Relaxed structures: P63/mmc K3Sb(10-10) on Pn-3m Cu2O(111)

1 cell of K3Sb(10-10) on 2 of Cu2O(111), with [1-210] along [10-1]; the film is strained by −0.6% and −2.9% in the plane and +0.8% along its normal. The learned potential PET-MAD placed the film on the substrate, for up to three pairs of terminations. DFT then relaxed up to 6 Å on each side of the interface, with the rest of the substrate held and the rest of the film rigid, and the same atoms of each slab alone.

The interface (72 Cu, 30 K, 36 O and 10 Sb atoms), relaxed in r2SCAN+rVV10:
148
Lattice="5.996 0 0 0 10.3853 0 0 0 60.48" pbc="T T F"
O 2.999 1.243 6.659
O 0.001 6.436 6.659
Cu 1.519 0.443 7.313
Cu 4.487 0.474 7.33
Cu 2.973 2.923 7.325
Cu 4.517 5.636 7.313
Cu 1.489 5.667 7.33
Cu 5.971 8.116 7.325
Cu 0.066 2.376 7.543
Cu 3.064 7.569 7.543
O 2.997 4.707 7.816
O 5.995 9.9 7.816
O 5.98 3.453 9.105
O 2.982 8.646 9.105
Cu 3.002 4.97 9.655
Cu 5.988 5.177 9.683
Cu 0.004 10.162 9.655
Cu 2.99 10.37 9.683
Cu 1.473 2.617 9.777
Cu 4.5 2.603 9.77
Cu 1.502 7.796 9.77
Cu 4.471 7.809 9.777
O 2.985 1.713 10.291
O 5.983 6.906 10.291
O 0 0 11.489
O 2.998 5.193 11.489
Cu 0 1.731 12.101
Cu 2.998 1.731 12.101
Cu 1.499 4.327 12.101
Cu 4.497 4.327 12.101
Cu 0 6.923 12.101
Cu 2.998 6.923 12.101
Cu 1.499 9.52 12.101
Cu 4.497 9.52 12.101
O 0 3.462 12.713
O 2.998 8.654 12.713
O 2.998 1.731 13.937
O 0 6.923 13.937
Cu 1.499 0.865 14.549
Cu 4.497 0.865 14.549
Cu 0 3.462 14.549
Cu 2.998 3.462 14.549
Cu 1.499 6.058 14.549
Cu 4.497 6.058 14.549
Cu 0 8.654 14.549
Cu 2.998 8.654 14.549
O 0 0 15.161
O 2.998 5.193 15.161
O 0 3.462 16.385
O 2.998 8.654 16.385
Cu 0 0 16.997
Cu 2.998 0 16.997
Cu 1.499 2.596 16.997
Cu 4.497 2.596 16.997
Cu 0 5.193 16.997
Cu 2.998 5.193 16.997
Cu 1.499 7.789 16.997
Cu 4.497 7.789 16.997
O 2.998 1.731 17.609
O 0 6.923 17.609
O 0 0 18.832
O 2.998 5.193 18.832
Cu 0 1.731 19.444
Cu 2.998 1.731 19.444
Cu 1.499 4.327 19.444
Cu 4.497 4.327 19.444
Cu 0 6.923 19.444
Cu 2.998 6.923 19.444
Cu 1.499 9.52 19.444
Cu 4.497 9.52 19.444
O 0 3.462 20.056
O 2.998 8.654 20.056
O 2.998 1.731 21.28
O 0 6.923 21.28
Cu 1.499 0.865 21.892
Cu 4.497 0.865 21.892
Cu 0 3.462 21.892
Cu 2.998 3.462 21.892
Cu 1.499 6.058 21.892
Cu 4.497 6.058 21.892
Cu 0 8.654 21.892
Cu 2.998 8.654 21.892
O 2.998 5.191 22.44
O 0 0.002 22.483
O 5.99 3.374 23.71
O 2.998 8.735 23.718
Cu 5.992 5.203 24.199
Cu 3.038 5.23 24.253
Cu 1.483 7.815 24.316
Cu 4.525 7.814 24.297
Cu 0 10.364 24.313
Cu 2.994 0.091 24.423
Cu 1.555 2.51 24.351
Cu 4.449 2.524 24.403
O 0.005 6.911 24.98
O 2.993 1.742 25.295
O 3.045 5.261 26.072
Cu 1.419 4.35 26.169
O 5.99 10.322 26.155
Cu 4.658 4.37 26.294
Cu 0.059 1.748 26.423
Cu 3.051 7.083 26.419
Cu 4.392 9.444 26.442
Cu 1.589 9.481 26.515
O 0.067 3.453 26.99
Cu 5.906 6.803 26.963
Cu 2.845 1.542 27.333
O 2.997 8.673 27.298
K 2.812 4.972 28.586
K 5.826 10.192 28.93
K 5.818 3.315 29.386
Sb 5.844 6.713 29.512
K 2.838 8.563 29.771
Sb 2.832 1.666 30.102
K 2.847 5.217 31.542
K 5.842 1.375 32.324
K 5.844 7.171 32.783
K 2.846 3.13 34.61
Sb 2.845 6.6 34.623
K 2.845 10.068 34.607
Sb 5.843 1.407 36.35
K 5.842 4.873 36.365
K 5.845 8.325 36.367
K 2.845 1.407 38.115
K 2.845 6.6 38.122
K 5.844 3.13 39.873
Sb 5.843 6.6 39.887
K 5.843 10.068 39.87
Sb 2.845 1.407 41.614
K 2.844 4.873 41.629
K 2.846 8.325 41.63
K 5.843 1.407 43.379
K 5.843 6.6 43.385
K 2.846 3.13 45.137
Sb 2.845 6.6 45.15
K 2.845 10.068 45.133
Sb 5.843 1.407 46.877
K 5.842 4.873 46.892
K 5.845 8.325 46.893
K 2.845 1.396 48.584
K 2.844 6.6 48.716
K 5.838 3.136 50.367
K 5.842 10.061 50.368
Sb 5.84 6.599 50.562
Sb 2.847 1.41 52.051
K 2.841 4.825 52.168
K 2.848 8.379 52.178
K 5.849 1.419 53.9

The strained slab of P63/mmc K3Sb(10-10) alone (30 K and 10 Sb atoms), relaxed in r2SCAN+rVV10:
40
Lattice="5.996 0 0 0 10.3853 0 0 0 40.32" pbc="T T F"
K 2.844 6.645 7.011
K 5.839 3.222 8.735
K 5.836 10.052 8.74
Sb 5.837 6.638 8.86
Sb 2.837 1.442 10.348
K 2.837 4.903 10.542
K 2.838 8.363 10.544
K 5.836 1.444 12.193
K 5.838 6.629 12.326
K 2.839 3.166 14.019
Sb 2.838 6.636 14.033
K 2.837 10.105 14.016
Sb 5.836 1.444 15.759
K 5.835 4.91 15.775
K 5.838 8.361 15.776
K 2.838 1.443 17.525
K 2.838 6.636 17.531
K 5.837 3.166 19.283
Sb 5.836 6.636 19.296
K 5.835 10.105 19.279
Sb 2.838 1.444 21.023
K 2.837 4.91 21.038
K 2.84 8.361 21.039
K 5.836 1.443 22.788
K 5.836 6.636 22.794
K 2.839 3.166 24.546
K 2.837 10.105 24.543
Sb 2.838 6.636 24.559
Sb 5.836 1.444 26.286
K 5.835 4.91 26.301
K 5.838 8.361 26.302
K 2.838 1.432 27.994
K 2.837 6.636 28.125
K 5.831 3.172 29.776
K 5.835 10.097 29.778
Sb 5.833 6.636 29.972
Sb 2.84 1.447 31.46
K 2.834 4.861 31.577
K 2.841 8.416 31.587
K 5.842 1.456 33.309
